Relaxed structures from a DFT study of C on Se's site in free-standing monolayer 1T-HfSe2

They can include metastable forms and reference structures, such as a clean host or a free molecule. Learned potentials proposed many of the starting structures, and made any amorphous part.

A slab (CHf36Se71, charge +2), relaxed in r2SCAN+rVV10:
108
Lattice="22.5286 0 0 -11.2643 19.5103 0 0 0 19" pbc="T T F"
Se 2.09 0.956 7.675
Se 3.765 4.318 7.832
Se 11.281 17.342 7.848
Se 5.733 1.074 7.886
Se 3.75 10.815 7.943
Se -7.454 17.258 7.891
Se -3.711 17.318 7.941
Se 9.437 1.091 7.975
Se 13.174 1.118 8.032
Se 20.753 1.339 8.034
Se -0.174 4.114 8.02
Se 7.523 4.333 7.951
Se 11.275 4.346 8.029
Se 1.791 7.497 7.997
Se 5.597 7.55 7.962
Se 9.386 7.585 7.995
Se -3.772 10.798 8.016
Se -0.018 10.801 7.967
Se 7.511 10.844 7.964
Se 11.266 10.846 7.999
Se 15.011 10.828 8.025
Se -5.616 14.047 7.971
Se -1.867 14.069 7.961
Se 1.892 14.088 7.95
Se 5.656 14.116 7.955
Se 9.403 14.146 7.977
Se 13.148 14.083 7.958
Se 0.029 17.348 7.969
Se 3.784 17.382 7.987
Se 7.546 17.466 8.022
Se 16.961 1.142 8.112
Se 15.006 4.362 8.106
Se 18.683 4.384 8.137
Se -1.9 7.502 8.09
Se 13.141 7.588 8.063
Se 16.863 7.584 8.098
C -0.415 2.41 9.225
Hf 1.971 3.118 9.217
Hf -11.1 19.499 9.23
Hf -7.412 19.455 9.37
Hf 5.675 3.219 9.465
Hf 3.732 6.466 9.527
Hf 7.49 6.499 9.526
Hf 5.636 9.742 9.508
Hf -1.89 9.775 9.55
Hf 1.89 9.752 9.491
Hf 9.375 9.763 9.541
Hf -3.739 13.011 9.536
Hf 0.017 12.999 9.506
Hf 3.768 13.002 9.497
Hf 7.525 13.015 9.519
Hf 11.258 13.029 9.537
Hf -9.336 16.239 9.476
Hf -5.585 16.236 9.493
Hf -1.844 16.24 9.514
Hf 1.894 16.25 9.517
Hf 5.644 16.253 9.514
Hf 9.411 16.303 9.549
Hf -3.711 19.481 9.493
Hf 0.005 19.496 9.548
Hf 14.997 0.003 9.574
Hf 9.389 3.248 9.551
Hf 13.092 3.263 9.633
Hf 11.229 6.52 9.596
Hf 13.109 9.779 9.596
Hf 16.862 9.793 9.621
Hf -7.505 13.008 9.551
Hf 16.764 3.289 9.709
Hf -0.009 6.546 9.677
Hf 14.955 6.542 9.686
Hf 18.679 6.601 9.696
Hf 7.47 19.501 9.704
Hf 20.319 3.444 9.859
Se 3.668 2.119 10.934
Se -9.381 18.528 10.943
Se 1.852 5.169 10.972
Se 5.599 5.36 11.049
Se -5.616 18.418 11.025
Se 9.597 18.575 10.994
Se 7.468 2.142 11.065
Se 11.222 2.145 11.14
Se 9.339 5.409 11.112
Se 3.736 8.62 11.053
Se 0.026 8.674 11.134
Se 7.481 8.663 11.08
Se 11.224 8.695 11.136
Se -1.847 11.919 11.093
Se 1.896 11.896 11.055
Se 5.635 11.917 11.056
Se 9.381 11.948 11.088
Se -5.628 11.969 11.131
Se 13.131 11.967 11.116
Se -7.503 15.221 11.069
Se -3.728 15.17 11.08
Se 0.028 15.155 11.073
Se 3.784 15.166 11.068
Se 7.546 15.213 11.073
Se 11.305 15.231 11.064
Se -1.863 18.405 11.084
Se 1.892 18.4 11.11
Se 14.959 2.137 11.21
Se 13.081 5.427 11.194
Se -3.753 8.742 11.193
Se 14.987 8.723 11.19
Se 5.643 18.404 11.159
Se 18.698 2.136 11.325
Se -1.882 5.511 11.31
Se 16.846 5.455 11.253

A slab (CHf36Se71, charge +2), relaxed in r2SCAN+rVV10:
108
Lattice="22.5286 0 0 -11.2643 19.5103 0 0 0 19" pbc="T T F"
Se 0.005 4.348 7.809
Se 3.909 4.433 7.846
Se 18.619 4.432 7.844
Se 1.86 1.106 7.945
Se 16.875 1.096 7.948
Se 20.671 1.105 7.943
Se 11.265 17.175 7.863
Se 5.653 1.096 7.951
Se 9.397 1.107 7.98
Se 13.13 1.107 7.979
Se 7.56 4.376 7.99
Se 11.264 4.37 8.017
Se 14.967 4.376 7.987
Se -1.864 7.581 7.971
Se 1.866 7.581 7.972
Se 5.682 7.624 8.003
Se 16.847 7.624 8.001
Se -3.782 10.839 7.992
Se 0.001 10.842 7.962
Se 3.782 10.839 7.992
Se 7.53 10.842 8.045
Se 14.999 10.842 8.044
Se -5.65 14.076 8.003
Se -1.883 14.089 7.971
Se 1.884 14.089 7.971
Se 5.651 14.076 8.002
Se 9.394 14.066 8.037
Se 13.135 14.066 8.037
Se -7.519 17.314 7.968
Se -3.752 17.341 7.961
Se 0 17.347 7.965
Se 3.752 17.341 7.959
Se 7.52 17.313 7.966
Se 9.402 7.614 8.054
Se 13.126 7.614 8.053
Se 11.264 10.844 8.071
Hf 11.265 19.244 9.235
C -0.003 3.314 9.422
Hf 2.178 3.313 9.365
Hf 20.346 3.309 9.363
Hf 5.743 3.267 9.513
Hf 16.781 3.268 9.511
Hf 3.804 6.556 9.508
Hf 18.727 6.555 9.504
Hf -1.893 9.788 9.504
Hf 1.892 9.788 9.504
Hf -3.747 13.021 9.542
Hf 0 13.016 9.523
Hf 3.747 13.02 9.542
Hf -5.602 16.257 9.521
Hf -1.867 16.259 9.524
Hf 1.867 16.259 9.524
Hf 5.602 16.256 9.519
Hf -7.473 19.483 9.478
Hf -3.734 19.505 9.511
Hf 0 19.505 9.528
Hf 3.733 19.504 9.508
Hf 7.471 19.483 9.475
Hf 9.416 3.256 9.567
Hf 13.109 3.257 9.566
Hf 7.537 6.525 9.605
Hf 11.265 6.518 9.619
Hf 14.992 6.525 9.602
Hf 0.001 6.594 9.58
Hf 5.646 9.77 9.594
Hf 9.396 9.76 9.636
Hf 13.132 9.76 9.635
Hf 16.883 9.77 9.593
Hf -7.496 12.985 9.601
Hf 7.497 12.986 9.601
Hf 11.264 12.992 9.636
Hf -9.333 16.188 9.588
Hf 9.334 16.189 9.587
Se 3.758 2.168 11.04
Se 18.768 2.166 11.039
Se -1.875 5.346 11.01
Se 1.875 5.348 11.014
Se -9.464 18.501 10.992
Se 9.465 18.502 10.99
Se 7.512 2.157 11.099
Se 11.265 2.151 11.12
Se 15.016 2.156 11.097
Se 5.618 5.412 11.093
Se 16.911 5.412 11.09
Se -3.729 8.657 11.098
Se 0 8.682 11.093
Se 3.729 8.658 11.1
Se -5.608 11.936 11.14
Se -1.868 11.917 11.088
Se 1.868 11.917 11.088
Se 5.609 11.937 11.141
Se -7.486 15.204 11.134
Se -3.748 15.187 11.094
Se 0 15.176 11.085
Se 3.749 15.188 11.093
Se 7.486 15.205 11.133
Se 11.264 15.207 11.134
Se -5.643 18.442 11.069
Se -1.881 18.426 11.083
Se 1.882 18.426 11.082
Se 5.643 18.443 11.067
Se 9.385 5.408 11.153
Se 13.144 5.408 11.152
Se 7.496 8.676 11.169
Se 11.265 8.674 11.191
Se 15.034 8.675 11.167
Se 9.374 11.939 11.182
Se 13.155 11.938 11.181

A slab (CHf36Se71), relaxed in r2SCAN+rVV10:
108
Lattice="22.5286 0 0 -11.2643 19.5103 0 0 0 19" pbc="T T F"
Se 2.009 0.873 7.798
Se -0.117 4.556 7.798
Se 3.651 4.276 7.877
Se 5.682 1.046 7.957
Se 9.413 1.078 8.028
Se 7.484 4.317 7.986
Se 18.704 4.398 8.007
Se 5.603 7.575 7.987
Se 9.375 7.581 8.037
Se -1.948 7.66 8.018
Se 1.869 7.651 7.957
Se -0.002 10.87 8.038
Se 3.762 10.865 8.028
Se 1.898 14.109 8.049
Se -7.483 17.245 8.018
Se -3.73 17.325 8.038
Se 11.283 17.251 8.007
Se 0.026 17.352 8.049
Se 13.18 1.099 8.053
Se 17 1.1 8.092
Se 11.258 4.332 8.051
Se 15.017 4.351 8.079
Se 13.128 7.589 8.078
Se 16.856 7.617 8.066
Se 7.503 10.836 8.051
Se 11.258 10.828 8.078
Se 15.006 10.832 8.083
Se -3.776 10.859 8.07
Se 13.146 14.042 8.066
Se -5.626 14.063 8.07
Se -1.865 14.098 8.056
Se 5.664 14.117 8.054
Se 9.399 14.082 8.08
Se 3.798 17.368 8.056
Se 7.575 17.424 8.092
Se 20.901 1.228 8.153
Hf 1.541 3.058 9.263
Hf 5.517 3.23 9.466
Hf 3.679 6.415 9.466
Hf 0.002 6.539 9.484
Hf 7.45 6.469 9.542
Hf -7.478 19.495 9.484
Hf 7.512 0.006 9.584
Hf 11.27 0.012 9.602
Hf 15.045 0.031 9.605
Hf 9.349 3.245 9.58
Hf 13.141 3.26 9.619
Hf 16.923 3.286 9.636
Hf -1.9 3.482 9.566
Hf 11.227 6.49 9.609
Hf 14.991 6.506 9.645
Hf -3.796 6.588 9.595
Hf 5.607 9.727 9.581
Hf 9.356 9.73 9.609
Hf 13.118 9.742 9.647
Hf -5.645 9.78 9.643
Hf -1.864 9.789 9.599
Hf 1.883 9.755 9.585
Hf -7.495 12.984 9.643
Hf -3.735 13.019 9.622
Hf 0.022 13.025 9.607
Hf 3.768 13.007 9.603
Hf 7.516 13.003 9.62
Hf 11.252 12.982 9.646
Hf -9.334 16.181 9.595
Hf -5.596 16.254 9.599
Hf -1.851 16.268 9.607
Hf 1.912 16.279 9.603
Hf 5.671 16.267 9.606
Hf 9.429 16.266 9.637
Hf -11.077 19.376 9.566
Hf 18.813 0.024 9.725
C -0.367 1.957 9.652
Se 3.546 2.176 10.945
Se 1.78 5.234 10.945
Se 7.421 2.186 11.09
Se 5.544 5.369 11.054
Se 9.328 5.407 11.134
Se 3.726 8.585 11.09
Se 7.47 8.627 11.134
Se 0.013 8.677 11.118
Se -5.621 18.435 11.118
Se 11.236 2.177 11.151
Se 15.028 2.182 11.171
Se 18.852 2.256 11.164
Se 13.114 5.419 11.183
Se -1.834 5.508 11.161
Se 16.903 5.454 11.184
Se -3.745 8.695 11.183
Se 11.231 8.652 11.179
Se 15.01 8.677 11.198
Se -5.616 11.933 11.202
Se -1.855 11.941 11.173
Se 1.899 11.931 11.153
Se 5.626 11.895 11.152
Se 9.373 11.899 11.184
Se 13.142 11.912 11.198
Se -7.484 15.172 11.183
Se -3.728 15.186 11.172
Se 0.031 15.193 11.162
Se 3.791 15.197 11.156
Se 7.525 15.176 11.172
Se 11.297 15.164 11.184
Se -9.289 18.42 11.162
Se -1.86 18.442 11.152
Se 1.915 18.447 11.155
Se 5.676 18.452 11.192
Se 9.502 18.451 11.164

A slab (CHf36Se71), relaxed in r2SCAN+rVV10:
108
Lattice="22.5286 0 0 -11.2643 19.5103 0 0 0 19" pbc="T T F"
Se 0.007 4.431 7.708
Se 11.264 17.188 7.928
Se 1.87 1.138 8.048
Se 3.884 4.448 7.999
Se 18.648 4.446 8.003
Se 5.658 1.111 8.084
Se 9.397 1.096 8.125
Se 13.132 1.096 8.126
Se 16.871 1.111 8.086
Se 20.657 1.139 8.051
Se 7.541 4.362 8.11
Se 11.265 4.353 8.125
Se 14.988 4.362 8.112
Se 5.682 7.638 8.12
Se 9.403 7.611 8.131
Se 13.126 7.611 8.131
Se 16.848 7.637 8.121
Se 7.52 10.862 8.128
Se 11.264 10.852 8.133
Se 15.009 10.862 8.128
Se -5.614 14.085 8.136
Se 5.614 14.085 8.136
Se 9.386 14.083 8.11
Se 13.143 14.083 8.11
Se -7.494 17.328 8.082
Se -3.733 17.344 8.118
Se 0 17.337 8.143
Se 3.734 17.345 8.119
Se 7.494 17.329 8.084
Se -1.85 7.559 8.192
Se 1.85 7.561 8.191
Se -3.722 10.83 8.169
Se 0 10.812 8.197
Se 3.723 10.831 8.169
Se -1.858 14.078 8.165
Se 1.858 14.079 8.165
Hf 11.264 19.266 9.287
Hf 2.033 3.393 9.488
Hf 20.492 3.392 9.495
Hf 3.752 0.036 9.585
Hf 18.776 0.036 9.588
C -0.002 3.865 9.636
Hf 7.512 0.005 9.665
Hf 15.017 0.005 9.667
Hf 5.685 3.286 9.658
Hf 9.4 3.266 9.686
Hf 13.125 3.266 9.687
Hf 16.839 3.287 9.66
Hf -0.001 6.148 9.735
Hf 7.521 6.535 9.693
Hf 11.264 6.523 9.696
Hf 15.007 6.535 9.694
Hf -3.77 6.552 9.667
Hf 3.769 6.551 9.664
Hf -5.614 9.766 9.687
Hf 5.614 9.766 9.686
Hf 9.389 9.767 9.695
Hf 13.139 9.768 9.695
Hf -7.481 12.988 9.68
Hf -3.73 12.985 9.706
Hf 3.73 12.984 9.706
Hf 7.481 12.988 9.68
Hf 11.264 13.007 9.692
Hf -9.325 16.205 9.655
Hf -1.87 16.246 9.708
Hf 1.87 16.246 9.709
Hf 9.324 16.205 9.656
Hf -5.607 16.271 9.656
Hf 5.606 16.27 9.657
Hf 0 19.508 9.686
Hf -1.832 9.674 9.767
Hf 1.832 9.673 9.767
Hf 0 12.969 9.753
Se -9.489 18.503 11.073
Se 9.49 18.502 11.074
Se 3.701 2.19 11.157
Se 7.505 2.174 11.227
Se 11.264 2.173 11.245
Se 15.024 2.174 11.229
Se 18.826 2.189 11.162
Se 5.676 5.418 11.224
Se 9.398 5.428 11.245
Se 13.13 5.428 11.245
Se 16.852 5.418 11.226
Se 9.384 11.946 11.245
Se 13.145 11.946 11.245
Se -7.512 15.211 11.231
Se -3.769 15.192 11.246
Se 3.769 15.192 11.247
Se 7.512 15.211 11.233
Se 11.265 15.21 11.197
Se -1.889 18.442 11.239
Se 1.888 18.442 11.24
Se -5.671 18.459 11.192
Se 5.67 18.459 11.194
Se -2.073 5.433 11.283
Se 2.073 5.432 11.279
Se 0 8.56 11.291
Se -3.798 8.689 11.274
Se 3.799 8.688 11.273
Se 7.519 8.691 11.25
Se 11.264 8.691 11.255
Se 15.01 8.691 11.25
Se -5.645 11.946 11.26
Se -1.887 11.915 11.291
Se 1.887 11.915 11.292
Se 5.645 11.946 11.261
Se 0 15.186 11.275

A slab (CHf36Se71, net moment 2 μB), relaxed in r2SCAN+rVV10:
108
Lattice="22.5286 0 0 -11.2643 19.5103 0 0 0 19" pbc="T T F"
Se 1.946 1.043 7.863
Se 20.581 1.043 7.864
Se 3.753 4.335 7.941
Se 18.774 4.335 7.943
Se -0.001 4.417 7.863
Se 11.263 17.344 7.943
Se 5.653 1.077 7.971
Se 9.392 1.079 8.008
Se 13.137 1.079 8.009
Se 16.875 1.077 7.975
Se 7.517 4.335 7.987
Se 11.265 4.332 8.005
Se 15.012 4.335 7.989
Se -1.883 7.61 7.975
Se 1.882 7.61 7.974
Se 5.634 7.596 7.989
Se 9.389 7.59 7.997
Se 13.14 7.589 7.998
Se 16.893 7.594 7.99
Se -3.753 10.846 8.011
Se 0 10.848 8.015
Se 3.752 10.847 8.011
Se 7.505 10.842 8.008
Se 11.264 10.838 7.999
Se 15.023 10.841 8.007
Se -5.626 14.088 8.01
Se -1.876 14.091 8.025
Se 1.876 14.092 8.027
Se 5.624 14.09 8.012
Se 9.381 14.086 7.991
Se 13.146 14.085 7.99
Se -7.494 17.327 7.973
Se -3.748 17.338 8.012
Se 0 17.34 8.025
Se 3.748 17.338 8.015
Se 7.492 17.327 7.976
Hf 3.708 0.027 9.512
Hf 18.82 0.027 9.514
Hf -0.001 0.247 9.542
Hf -1.664 3.129 9.542
Hf 1.663 3.128 9.541
Hf 5.553 3.252 9.505
Hf 16.975 3.252 9.509
Hf -3.716 6.435 9.509
Hf 3.715 6.434 9.507
Hf 0 6.45 9.513
Hf 7.488 6.491 9.537
Hf 15.04 6.491 9.54
Hf 11.264 13.032 9.54
Hf -9.427 16.327 9.508
Hf 9.426 16.328 9.51
Hf 7.486 0.012 9.567
Hf 11.263 0.007 9.577
Hf 15.042 0.011 9.571
Hf 9.366 3.25 9.558
Hf 13.163 3.249 9.56
Hf 11.264 6.498 9.552
Hf -5.62 9.738 9.562
Hf -1.876 9.73 9.571
Hf 1.875 9.729 9.571
Hf 5.619 9.739 9.562
Hf 9.381 9.759 9.554
Hf 13.147 9.759 9.554
Hf -7.518 13.026 9.561
Hf -3.761 13.004 9.579
Hf 0 12.998 9.585
Hf 3.76 13.003 9.581
Hf 7.517 13.027 9.563
Hf -5.654 16.273 9.569
Hf -1.886 16.263 9.582
Hf 1.884 16.263 9.585
Hf 5.653 16.273 9.572
C -0.001 2.168 10.293
Se 3.714 2.164 11.069
Se 7.485 2.182 11.098
Se 11.263 2.178 11.12
Se 15.043 2.183 11.102
Se 18.815 2.164 11.072
Se -1.852 5.386 11.071
Se 1.852 5.385 11.07
Se 5.612 5.407 11.089
Se 9.378 5.424 11.109
Se 13.149 5.424 11.111
Se 16.916 5.408 11.092
Se -3.755 8.643 11.102
Se 3.755 8.642 11.102
Se 0 8.652 11.104
Se 7.509 8.661 11.111
Se 11.264 8.671 11.112
Se 15.018 8.662 11.112
Se -5.641 11.918 11.122
Se -1.882 11.915 11.131
Se 1.881 11.914 11.132
Se 5.641 11.918 11.123
Se 9.395 11.927 11.112
Se 13.133 11.928 11.112
Se -7.534 15.19 11.101
Se -3.765 15.176 11.13
Se -0.001 15.175 11.137
Se 3.763 15.176 11.132
Se 7.534 15.189 11.103
Se 11.265 15.198 11.092
Se -5.649 18.437 11.101
Se -1.883 18.435 11.129
Se 1.881 18.435 11.131
Se 5.648 18.437 11.105
Se -9.404 18.466 11.071
Se 9.404 18.466 11.073

A slab (CHf36Se71, charge +1, net moment 1 μB), relaxed in r2SCAN+rVV10:
108
Lattice="22.5286 0 0 -11.2643 19.5103 0 0 0 19" pbc="T T F"
Se 2.075 1.065 7.81
Se 20.454 1.065 7.809
Se 11.264 17.438 7.915
Se 5.715 1.102 7.994
Se 9.412 1.095 8.039
Se 13.116 1.095 8.039
Se 16.814 1.102 7.993
Se 3.862 4.375 7.959
Se 7.561 4.366 8.041
Se 14.967 4.366 8.04
Se 18.666 4.376 7.957
Se -3.757 10.802 8.048
Se 0 10.791 8.043
Se 3.757 10.801 8.048
Se -5.626 14.07 8.029
Se -1.876 14.061 8.032
Se 1.876 14.061 8.032
Se 5.626 14.069 8.028
Se 9.392 14.129 8.021
Se 13.137 14.129 8.021
Se -7.474 17.314 7.967
Se -3.733 17.325 8.016
Se 0 17.327 8.029
Se 3.733 17.325 8.015
Se 7.474 17.315 7.967
Se 0.001 4.08 8.129
Se 11.264 4.361 8.06
Se -1.844 7.502 8.08
Se 1.845 7.502 8.08
Se 5.647 7.585 8.07
Se 9.396 7.61 8.077
Se 13.132 7.61 8.077
Se 16.881 7.585 8.069
Se 7.515 10.848 8.06
Se 15.014 10.849 8.061
Se 11.264 10.864 8.061
Hf -0.001 0.232 9.25
Hf 2.146 3.188 9.502
Hf 20.381 3.189 9.5
Hf -9.4 16.335 9.531
Hf 9.399 16.335 9.531
Hf -7.459 19.478 9.482
Hf 7.457 19.479 9.483
C -0.001 2.667 9.572
Hf 5.745 3.247 9.568
Hf 16.781 3.248 9.566
Hf 9.419 3.251 9.617
Hf 13.108 3.252 9.617
Hf 3.788 6.492 9.626
Hf 7.534 6.525 9.638
Hf 11.265 6.529 9.641
Hf 14.995 6.526 9.638
Hf 18.742 6.491 9.625
Hf -1.893 9.736 9.59
Hf 1.893 9.737 9.59
Hf 5.649 9.76 9.625
Hf 9.397 9.788 9.628
Hf 13.132 9.788 9.627
Hf 16.88 9.76 9.624
Hf -7.52 13.034 9.598
Hf -3.757 12.998 9.594
Hf 0 12.979 9.587
Hf 3.757 12.998 9.594
Hf 7.52 13.034 9.597
Hf 11.264 13.061 9.587
Hf -5.619 16.249 9.571
Hf -1.869 16.235 9.583
Hf 1.869 16.234 9.583
Hf 5.619 16.249 9.57
Hf -3.724 19.485 9.569
Hf -0.001 19.489 9.591
Hf 3.722 19.485 9.568
Hf 0.002 6.508 9.709
Se -9.489 18.609 10.968
Se 9.489 18.609 10.967
Se 3.812 2.106 11.127
Se 18.717 2.106 11.125
Se -1.902 5.28 11.124
Se 1.902 5.281 11.126
Se -1.874 11.886 11.147
Se 1.875 11.886 11.147
Se 0 15.145 11.143
Se -7.544 15.24 11.115
Se -3.755 15.16 11.141
Se 3.755 15.16 11.141
Se 7.544 15.241 11.114
Se 11.264 15.273 11.1
Se -5.629 18.421 11.105
Se -1.873 18.402 11.145
Se 1.874 18.402 11.145
Se 5.629 18.421 11.104
Se 7.528 2.145 11.156
Se 11.264 2.146 11.175
Se 15.001 2.145 11.155
Se 5.656 5.391 11.164
Se 9.396 5.416 11.186
Se 13.132 5.416 11.186
Se 16.872 5.391 11.163
Se -3.754 8.649 11.166
Se 0 8.631 11.188
Se 3.754 8.649 11.166
Se 7.518 8.688 11.188
Se 11.264 8.7 11.191
Se 15.01 8.688 11.188
Se -5.642 11.94 11.158
Se 5.642 11.94 11.158
Se 9.396 11.974 11.16
Se 13.132 11.974 11.16

A slab (CHf36Se71, charge +2), relaxed in HSE06:
108
Lattice="22.623 0 0 -11.3115 19.5921 0 0 0 19" pbc="T T F"
Se 2.105 0.96 7.676
Se 3.785 4.341 7.845
Se 5.758 1.082 7.9
Se -7.486 17.33 7.902
Se 11.328 17.41 7.852
Se 9.474 1.101 7.99
Se 13.224 1.126 8.039
Se 20.858 1.359 8.018
Se -0.175 4.109 8.016
Se 7.554 4.359 7.978
Se 1.8 7.533 8.02
Se 5.624 7.585 7.998
Se 9.422 7.622 8.038
Se -3.791 10.843 8.034
Se -0.017 10.845 7.989
Se 3.77 10.858 7.976
Se 7.542 10.886 8.007
Se 11.307 10.889 8.04
Se -5.644 14.103 7.989
Se -1.876 14.125 7.978
Se 1.901 14.142 7.971
Se 13.197 14.138 7.982
Se 5.68 14.166 7.98
Se 9.44 14.197 8.004
Se -3.729 17.391 7.954
Se 0.027 17.42 7.98
Se 3.798 17.45 7.996
Se 7.574 17.533 8.029
Se 17.03 1.147 8.112
Se 11.316 4.372 8.053
Se 15.064 4.385 8.115
Se 18.764 4.403 8.142
Se -1.906 7.535 8.105
Se 13.188 7.625 8.093
Se 16.93 7.619 8.113
Se 15.067 10.873 8.052
C -0.426 2.421 9.199
Hf 1.977 3.128 9.217
Hf -11.147 19.584 9.222
Hf -7.441 19.535 9.383
Hf 5.698 3.232 9.483
Hf 1.897 9.793 9.52
Hf 0.015 13.053 9.526
Hf 3.781 13.055 9.528
Hf -9.377 16.308 9.488
Hf -5.609 16.303 9.507
Hf -1.852 16.308 9.526
Hf 1.9 16.318 9.53
Hf 5.665 16.318 9.528
Hf -3.726 19.563 9.506
Hf 15.056 0.003 9.576
Hf 9.427 3.263 9.575
Hf 13.145 3.278 9.646
Hf 3.744 6.489 9.55
Hf 7.518 6.526 9.567
Hf 11.273 6.549 9.632
Hf -1.901 9.817 9.568
Hf 5.656 9.781 9.552
Hf 9.412 9.805 9.59
Hf 13.162 9.821 9.632
Hf 16.931 9.834 9.642
Hf -7.539 13.063 9.576
Hf -3.757 13.065 9.556
Hf 7.555 13.069 9.556
Hf 11.304 13.085 9.571
Hf 9.45 16.372 9.559
Hf 0.004 19.578 9.559
Hf 16.833 3.303 9.709
Hf -0.011 6.577 9.696
Hf 15.015 6.57 9.705
Hf 18.754 6.628 9.705
Hf 7.495 19.579 9.704
Hf 20.41 3.454 9.86
Se 3.676 2.127 10.943
Se -9.429 18.613 10.946
Se 1.852 5.181 10.983
Se -5.642 18.496 11.039
Se 9.637 18.664 10.99
Se 7.497 2.148 11.084
Se 5.614 5.376 11.078
Se 9.378 5.427 11.147
Se 3.744 8.652 11.086
Se 7.509 8.697 11.127
Se 1.899 11.948 11.083
Se -1.857 11.969 11.114
Se 5.655 11.972 11.094
Se 9.419 12.004 11.13
Se 13.187 12.022 11.149
Se -3.745 15.236 11.096
Se 0.026 15.222 11.089
Se 3.798 15.237 11.087
Se -7.537 15.29 11.087
Se 7.576 15.287 11.093
Se 11.349 15.307 11.085
Se -1.871 18.482 11.097
Se 1.901 18.481 11.119
Se 15.025 2.145 11.215
Se 11.272 2.151 11.156
Se 13.141 5.444 11.217
Se 0.02 8.707 11.157
Se 11.274 8.729 11.179
Se -3.77 8.773 11.21
Se 15.054 8.756 11.216
Se -5.652 12.019 11.154
Se 5.666 18.487 11.166
Se 18.776 2.143 11.324
Se -1.892 5.527 11.319
Se 16.919 5.472 11.263

A slab (CHf36Se71, charge +1, net moment 1 μB), relaxed in HSE06:
108
Lattice="22.623 0 0 -11.3115 19.5921 0 0 0 19" pbc="T T F"
Se 2.088 1.071 7.806
Se 20.536 1.072 7.805
Se 11.313 17.511 7.903
Se 5.738 1.104 7.989
Se 9.451 1.097 8.032
Se 13.171 1.098 8.031
Se 16.884 1.105 7.987
Se 3.878 4.393 7.956
Se 7.592 4.383 8.032
Se 15.031 4.384 8.033
Se 18.745 4.395 7.957
Se -3.772 10.846 8.049
Se -0.001 10.835 8.043
Se 3.771 10.845 8.043
Se -5.648 14.127 8.029
Se -1.885 14.118 8.032
Se 1.882 14.118 8.029
Se 5.648 14.127 8.021
Se 9.432 14.188 8.011
Se 13.193 14.188 8.015
Se -7.503 17.385 7.965
Se -3.75 17.395 8.014
Se -0.002 17.397 8.024
Se 3.748 17.396 8.009
Se 7.504 17.385 7.96
Se 0 4.082 8.126
Se 11.312 4.377 8.051
Se -1.848 7.532 8.087
Se 1.846 7.531 8.085
Se 5.669 7.615 8.064
Se 9.435 7.64 8.067
Se 13.189 7.641 8.07
Se 16.954 7.617 8.068
Se 7.546 10.893 8.051
Se 11.313 10.909 8.052
Se 15.078 10.894 8.057
Hf 0 0.224 9.236
Hf 2.157 3.198 9.498
Hf 20.466 3.196 9.497
Hf -9.438 16.401 9.524
Hf 9.437 16.401 9.52
Hf -7.489 19.559 9.481
Hf 7.487 19.558 9.477
C 0 2.688 9.553
Hf 5.774 3.26 9.561
Hf 9.461 3.264 9.609
Hf 13.162 3.264 9.61
Hf 16.849 3.261 9.561
Hf 3.804 6.518 9.623
Hf 18.82 6.518 9.627
Hf 7.566 6.552 9.631
Hf 11.312 6.557 9.633
Hf 15.058 6.553 9.634
Hf -1.903 9.778 9.593
Hf 1.903 9.778 9.59
Hf 5.673 9.8 9.618
Hf 9.436 9.828 9.618
Hf 13.187 9.829 9.621
Hf 16.95 9.8 9.624
Hf 0 13.031 9.588
Hf -7.551 13.087 9.596
Hf -3.774 13.053 9.597
Hf 3.774 13.053 9.59
Hf 7.551 13.087 9.589
Hf 11.311 13.115 9.579
Hf -5.643 16.316 9.571
Hf -1.876 16.301 9.582
Hf 1.876 16.301 9.579
Hf 5.643 16.316 9.564
Hf -3.738 19.565 9.564
Hf 0 19.568 9.585
Hf 3.737 19.565 9.56
Hf 0 6.539 9.724
Se -9.535 18.688 10.96
Se 9.533 18.687 10.957
Se 3.831 2.113 11.124
Se 18.792 2.112 11.122
Se 15.062 2.152 11.149
Se -1.913 5.299 11.126
Se 1.914 5.301 11.126
Se 1.884 11.935 11.147
Se -3.77 15.223 11.143
Se 0.001 15.209 11.143
Se 3.771 15.223 11.137
Se -7.579 15.305 11.113
Se 7.577 15.304 11.107
Se 11.31 15.336 11.093
Se -5.652 18.498 11.104
Se -1.88 18.48 11.143
Se 1.881 18.48 11.14
Se 5.652 18.496 11.099
Se 7.561 2.154 11.15
Se 11.311 2.155 11.169
Se 5.682 5.412 11.159
Se 9.436 5.438 11.179
Se 13.186 5.437 11.18
Se 16.941 5.411 11.162
Se -3.772 8.686 11.169
Se 0.001 8.671 11.195
Se 3.773 8.686 11.164
Se 7.551 8.724 11.181
Se 11.31 8.735 11.184
Se 15.071 8.723 11.185
Se -1.881 11.935 11.15
Se -5.668 11.99 11.159
Se 5.668 11.99 11.152
Se 9.435 12.023 11.152
Se 13.185 12.023 11.156
